Relaxed structures from a DFT study of the reaction SiH2Cl* → SiH2* + Cl* (decomposition of an adsorbed fragment; the group's Cl moves to a surface Si atom that is three or more bonds from its site, and its Si atom bonds to a surface Si atom that is two bonds from its site) at the two atoms of one dimer (Ge-SiH2Cl and Ge-Cl) on otherwise clean Si(001)-2×1

They can include metastable forms and reference structures, such as a clean host or a free molecule. Learned potentials proposed many of the starting structures, and made any amorphous part.

A slab (Cl2Ge2H34Si111), relaxed in r2SCAN+rVV10 with the first 64 atoms held:
149
Lattice="15.3748 0 0 0 15.3748 0 0 0 25" pbc="T T F"
H 1.922 0.789 6
H 5.766 0.789 6
H 9.609 0.789 6
H 13.453 0.789 6
H 1.922 3.055 6
H 5.766 3.055 6
H 9.609 3.055 6
H 13.453 3.055 6
H 1.922 4.633 6
H 5.766 4.633 6
H 9.609 4.633 6
H 13.453 4.633 6
H 1.922 6.899 6
H 5.766 6.899 6
H 9.609 6.899 6
H 13.453 6.899 6
H 1.922 8.476 6
H 5.766 8.476 6
H 9.609 8.476 6
H 13.453 8.476 6
H 1.922 10.742 6
H 5.766 10.742 6
H 9.609 10.742 6
H 13.453 10.742 6
H 1.922 12.32 6
H 5.766 12.32 6
H 9.609 12.32 6
H 13.453 12.32 6
H 1.922 14.586 6
H 5.766 14.586 6
H 9.609 14.586 6
H 13.453 14.586 6
Si 1.922 1.922 6.968
Si 5.766 1.922 6.968
Si 9.609 1.922 6.968
Si 13.453 1.922 6.968
Si 1.922 5.766 6.968
Si 5.766 5.766 6.968
Si 9.609 5.766 6.968
Si 13.453 5.766 6.968
Si 1.922 9.609 6.968
Si 5.766 9.609 6.968
Si 9.609 9.609 6.968
Si 13.453 9.609 6.968
Si 1.922 13.453 6.968
Si 5.766 13.453 6.968
Si 9.609 13.453 6.968
Si 13.453 13.453 6.968
Si 0 1.922 8.327
Si 3.844 1.922 8.327
Si 7.687 1.922 8.327
Si 11.531 1.922 8.327
Si 0 5.766 8.327
Si 3.844 5.766 8.327
Si 7.687 5.766 8.327
Si 11.531 5.766 8.327
Si 0 9.609 8.327
Si 3.844 9.609 8.327
Si 7.687 9.609 8.327
Si 11.531 9.609 8.327
Si 0 13.453 8.327
Si 3.844 13.453 8.327
Si 7.687 13.453 8.327
Si 11.531 13.453 8.327
Si 3.871 0.002 9.685
Si 7.635 0.01 9.7
Si 11.542 0.009 9.703
Si 0.002 3.838 9.677
Si 3.884 3.835 9.67
Si 7.649 3.838 9.672
Si 11.608 3.831 9.667
Si 3.848 7.694 9.68
Si 7.624 7.688 9.679
Si 11.576 7.701 9.671
Si 15.331 7.692 9.675
Si 3.892 11.528 9.691
Si 7.662 11.529 9.7
Si 11.57 11.523 9.709
Si 15.353 11.532 9.691
Si 15.325 15.372 9.676
Si 9.638 3.823 10.889
Si 9.606 7.741 10.902
Si 1.903 15.37 10.935
Si 9.583 0.033 11.001
Si 1.95 3.856 10.961
Si 1.892 7.69 10.956
Si 1.939 11.519 10.958
Si 9.61 11.515 10.999
Si 5.76 3.823 11.113
Si 13.497 3.835 11.114
Si 5.727 7.702 11.122
Si 13.451 7.707 11.125
Si 13.438 15.356 11.132
Si 5.746 0.002 11.157
Si 5.783 11.522 11.155
Si 13.471 11.522 11.154
Si 9.668 5.774 12.11
Si 1.92 1.914 12.256
Si 9.532 2 12.348
Si 1.949 5.772 12.288
Si 1.914 9.607 12.287
Si 1.917 13.456 12.263
Si 9.592 13.462 12.311
Si 9.578 9.579 12.352
Si 13.519 1.911 12.518
Si 5.689 5.756 12.468
Si 13.559 5.762 12.486
Si 5.745 1.927 12.568
Si 5.712 9.599 12.574
Si 13.467 9.606 12.576
Si 5.741 13.449 12.558
Si 13.469 13.449 12.564
Si 7.808 5.745 13.464
Si 11.505 5.773 13.626
Si 0.138 1.808 13.814
Si 11.501 1.877 13.787
Si 3.718 2.027 13.804
Si 3.723 5.732 13.815
Si 0.143 5.9 13.829
Si 0.112 9.471 13.839
Si 3.683 9.651 13.809
Si 11.417 9.678 13.813
Si 3.719 13.337 13.813
Si 11.435 13.337 13.829
Si 0.124 13.549 13.812
Si 7.762 13.551 13.825
Si 7.736 1.905 13.905
Si 7.712 9.509 13.884
Si 1.005 3.861 14.525
Si 10.596 3.854 14.515
Si 0.999 11.503 14.533
Si 2.845 15.369 14.546
Si 8.665 11.53 14.587
Si 10.451 15.317 14.552
Si 8.28 3.995 14.971
Ge 10.815 7.641 14.952
Si 3.077 7.692 14.979
Ge 8.336 7.454 15.055
Si 3.225 3.866 15.219
Si 3.216 11.504 15.236
Si 10.887 11.508 15.227
Si 8.252 0.013 15.263
Si 0.653 7.683 15.32
Si 0.623 15.365 15.279
Si 7.69 5.672 16.596
H 6.205 5.624 16.651
Cl 4.017 7.731 16.851
Cl 11.642 7.437 16.966
H 8.258 5.638 17.969

A slab (Cl2Ge2H34Si111), relaxed in r2SCAN+rVV10 with the first 64 atoms held:
149
Lattice="15.3748 0 0 0 15.3748 0 0 0 25" pbc="T T F"
H 1.922 0.789 6
H 5.766 0.789 6
H 9.609 0.789 6
H 13.453 0.789 6
H 1.922 3.055 6
H 5.766 3.055 6
H 9.609 3.055 6
H 13.453 3.055 6
H 1.922 4.633 6
H 5.766 4.633 6
H 9.609 4.633 6
H 13.453 4.633 6
H 1.922 6.899 6
H 5.766 6.899 6
H 9.609 6.899 6
H 13.453 6.899 6
H 1.922 8.476 6
H 5.766 8.476 6
H 9.609 8.476 6
H 13.453 8.476 6
H 1.922 10.742 6
H 5.766 10.742 6
H 9.609 10.742 6
H 13.453 10.742 6
H 1.922 12.32 6
H 5.766 12.32 6
H 9.609 12.32 6
H 13.453 12.32 6
H 1.922 14.586 6
H 5.766 14.586 6
H 9.609 14.586 6
H 13.453 14.586 6
Si 1.922 1.922 6.968
Si 5.766 1.922 6.968
Si 9.609 1.922 6.968
Si 13.453 1.922 6.968
Si 1.922 5.766 6.968
Si 5.766 5.766 6.968
Si 9.609 5.766 6.968
Si 13.453 5.766 6.968
Si 1.922 9.609 6.968
Si 5.766 9.609 6.968
Si 9.609 9.609 6.968
Si 13.453 9.609 6.968
Si 1.922 13.453 6.968
Si 5.766 13.453 6.968
Si 9.609 13.453 6.968
Si 13.453 13.453 6.968
Si 0 1.922 8.327
Si 3.844 1.922 8.327
Si 7.687 1.922 8.327
Si 11.531 1.922 8.327
Si 0 5.766 8.327
Si 3.844 5.766 8.327
Si 7.687 5.766 8.327
Si 11.531 5.766 8.327
Si 0 9.609 8.327
Si 3.844 9.609 8.327
Si 7.687 9.609 8.327
Si 11.531 9.609 8.327
Si 0 13.453 8.327
Si 3.844 13.453 8.327
Si 7.687 13.453 8.327
Si 11.531 13.453 8.327
Si 3.874 0.001 9.692
Si 7.644 0.009 9.706
Si 11.53 0.009 9.708
Si 3.892 3.834 9.664
Si 7.657 3.838 9.669
Si 11.601 3.831 9.666
Si 15.367 3.838 9.675
Si 3.859 7.694 9.675
Si 7.636 7.69 9.679
Si 11.571 7.7 9.668
Si 15.326 7.692 9.674
Si 3.906 11.53 9.687
Si 7.672 11.531 9.699
Si 11.565 11.524 9.708
Si 15.348 11.531 9.692
Si 15.317 15.372 9.68
Si 1.952 3.84 10.94
Si 9.637 3.819 10.897
Si 1.899 7.692 10.941
Si 9.614 7.754 10.915
Si 1.948 11.531 10.943
Si 1.897 15.367 10.939
Si 9.582 0.022 11.028
Si 9.613 11.524 11.007
Si 5.767 3.816 11.107
Si 13.488 3.828 11.115
Si 5.735 7.712 11.118
Si 13.447 7.71 11.122
Si 13.428 15.351 11.136
Si 5.79 11.531 11.153
Si 13.467 11.527 11.153
Si 5.751 15.369 11.164
Si 9.668 5.778 12.102
Si 1.922 1.916 12.261
Si 1.938 5.765 12.262
Si 1.913 9.61 12.274
Si 1.921 13.451 12.275
Si 9.586 13.453 12.342
Si 9.534 2 12.363
Si 5.72 5.757 12.446
Si 9.581 9.592 12.352
Si 13.493 1.907 12.523
Si 13.529 5.762 12.478
Si 5.758 1.927 12.569
Si 5.765 9.607 12.569
Si 13.433 9.608 12.568
Si 5.776 13.446 12.576
Si 13.435 13.446 12.572
Si 7.822 5.758 13.472
Si 11.484 5.771 13.634
Si 0.121 1.798 13.81
Si 11.49 1.857 13.815
Si 3.726 2.022 13.801
Si 3.754 5.66 13.794
Si 0.129 5.873 13.797
Si 0.095 9.495 13.807
Si 3.732 9.723 13.805
Si 11.403 9.719 13.824
Si 3.738 13.339 13.812
Si 7.793 13.476 13.845
Si 0.101 13.551 13.804
Si 7.737 1.902 13.917
Si 7.761 9.588 13.879
Si 11.421 13.288 13.859
Si 0.995 3.837 14.532
Si 10.596 3.843 14.529
Si 2.86 7.689 14.528
Si 0.985 11.522 14.543
Si 2.852 15.364 14.546
Si 10.456 15.284 14.57
Ge 10.808 7.661 14.938
Si 8.276 4.002 14.974
Ge 8.323 7.499 15.037
Si 8.46 11.531 15.04
Si 8.245 15.364 15.226
Si 3.219 3.845 15.252
Si 0.637 7.682 15.263
Si 3.207 11.529 15.271
Si 10.879 11.496 15.299
Si 0.625 15.359 15.271
H 6.192 5.668 16.601
Si 7.682 5.711 16.57
Cl 7.55 11.533 16.919
Cl 11.642 7.426 16.952
H 8.202 5.677 17.963
